Relaxed structures: CsAlTe2

In CsAlTe2, one Al atom in 8 was replaced by Mg, Si or Ge. All runs used one cell of 32 atoms, in which the atoms and the lattice relaxed.

CsAlTe2 (I4/mcm), relaxed in PBEsol (VASP):
{"group": "I4/mcm", "cell": {"a": 9.002, "c": 7.08}, "sites": [["Al", "4b", 0, 0.5, 0.25], ["Cs", "4a", 0, 0, 0.25], ["Te", "8h", 0.1559, 0.3441, 0.5]]}

Mg substituting for Al in CsAlTe2 (I4/mcm), 1 in 8, relaxed in r2SCAN (VASP):
{"group": "I-4m2", "cell": {"a": 12.991, "c": 14.479}, "sites": [["Al", "2a", 0, 0, 0], ["Al", "2c", 0, 0.5, 0.25], ["Al", "2d", 0, 0.5, 0.75], ["Al", "4e", 0, 0, 0.2459], ["Al", "4f", 0, 0.5, 0.5011], ["Cs", "8g", 0.2463, 0.2463, 0.5], ["Cs", "8h", 0.2498, 0.2502, 0.75], ["Mg", "2b", 0, 0, 0.5], ["Te", "8i", 0, 0.1524, 0.8781], ["Te", "8i", 0, 0.1551, 0.3633], ["Te", "8i", 0, 0.3491, 0.6256], ["Te", "8i", 0, 0.3499, 0.1244]]}

Mg substituting for Al in CsAlTe2 (I4/mcm), 1 in 8, relaxed in PBEsol (VASP):
{"group": "I-4m2", "cell": {"a": 12.665, "c": 14.329}, "sites": [["Al", "2a", 0, 0, 0], ["Al", "2c", 0, 0.5, 0.25], ["Al", "2d", 0, 0.5, 0.75], ["Al", "4e", 0, 0, 0.2469], ["Al", "4f", 0, 0.5, 0.501], ["Cs", "8g", 0.2464, 0.2464, 0.5], ["Cs", "8h", 0.2497, 0.2503, 0.75], ["Mg", "2b", 0, 0, 0.5], ["Te", "8i", 0, 0.1571, 0.8777], ["Te", "8i", 0, 0.1606, 0.3637], ["Te", "8i", 0, 0.3443, 0.6256], ["Te", "8i", 0, 0.345, 0.1245]]}

Si substituting for Al in CsAlTe2 (I4/mcm), 1 in 8, spin-polarized, relaxed in r2SCAN (VASP):
{"group": "I-4m2", "cell": {"a": 13.037, "c": 14.341}, "sites": [["Al", "2a", 0, 0, 0], ["Al", "2c", 0, 0.5, 0.25], ["Al", "2d", 0, 0.5, 0.75], ["Al", "4e", 0, 0, 0.2483], ["Al", "4f", 0, 0.5, 0.0001], ["Cs", "8g", 0.2495, 0.2495, 0.5], ["Cs", "8h", 0.2494, 0.2506, 0.75], ["Si", "2b", 0, 0, 0.5], ["Te", "8i", 0, 0.1516, 0.8757], ["Te", "8i", 0, 0.1521, 0.3718], ["Te", "8i", 0, 0.3487, 0.1252], ["Te", "8i", 0, 0.3489, 0.625]]}

Si substituting for Al in CsAlTe2 (I4/mcm), 1 in 8, spin-polarized, relaxed in PBEsol (VASP):
{"group": "I-4m2", "cell": {"a": 12.721, "c": 14.175}, "sites": [["Al", "2a", 0, 0, 0], ["Al", "2c", 0, 0.5, 0.25], ["Al", "2d", 0, 0.5, 0.75], ["Al", "4e", 0, 0, 0.2487], ["Al", "4f", 0, 0.5, 0.0003], ["Cs", "8g", 0.2499, 0.2499, 0.5], ["Cs", "8h", 0.2494, 0.2506, 0.75], ["Si", "2b", 0, 0, 0.5], ["Te", "8i", 0, 0.1563, 0.8754], ["Te", "8i", 0, 0.1564, 0.3731], ["Te", "8i", 0, 0.3436, 0.1255], ["Te", "8i", 0, 0.344, 0.6249]]}

Ge substituting for Al in CsAlTe2 (I4/mcm), 1 in 8, spin-polarized, relaxed in r2SCAN (VASP):
{"group": "I-4m2", "cell": {"a": 13.042, "c": 14.38}, "sites": [["Al", "2a", 0, 0, 0], ["Al", "2c", 0, 0.5, 0.25], ["Al", "2d", 0, 0.5, 0.75], ["Al", "4e", 0, 0, 0.2462], ["Al", "4f", 0, 0.5, 0.0005], ["Cs", "8g", 0.2487, 0.2487, 0.5], ["Cs", "8h", 0.2486, 0.2514, 0.75], ["Ge", "2b", 0, 0, 0.5], ["Te", "8i", 0, 0.152, 0.8768], ["Te", "8i", 0, 0.1542, 0.3671], ["Te", "8i", 0, 0.3489, 0.1252], ["Te", "8i", 0, 0.3492, 0.6248]]}

Ge substituting for Al in CsAlTe2 (I4/mcm), 1 in 8, spin-polarized, relaxed in PBEsol (VASP):
{"group": "I-4m2", "cell": {"a": 12.722, "c": 14.215}, "sites": [["Al", "2a", 0, 0, 0], ["Al", "2c", 0, 0.5, 0.25], ["Al", "2d", 0, 0.5, 0.75], ["Al", "4e", 0, 0, 0.2465], ["Al", "4f", 0, 0.5, 0.0007], ["Cs", "8g", 0.2488, 0.2488, 0.5], ["Cs", "8h", 0.2486, 0.2514, 0.75], ["Ge", "2b", 0, 0, 0.5], ["Te", "8i", 0, 0.1568, 0.8766], ["Te", "8i", 0, 0.1588, 0.368], ["Te", "8i", 0, 0.3438, 0.1257], ["Te", "8i", 0, 0.3445, 0.6247]]}
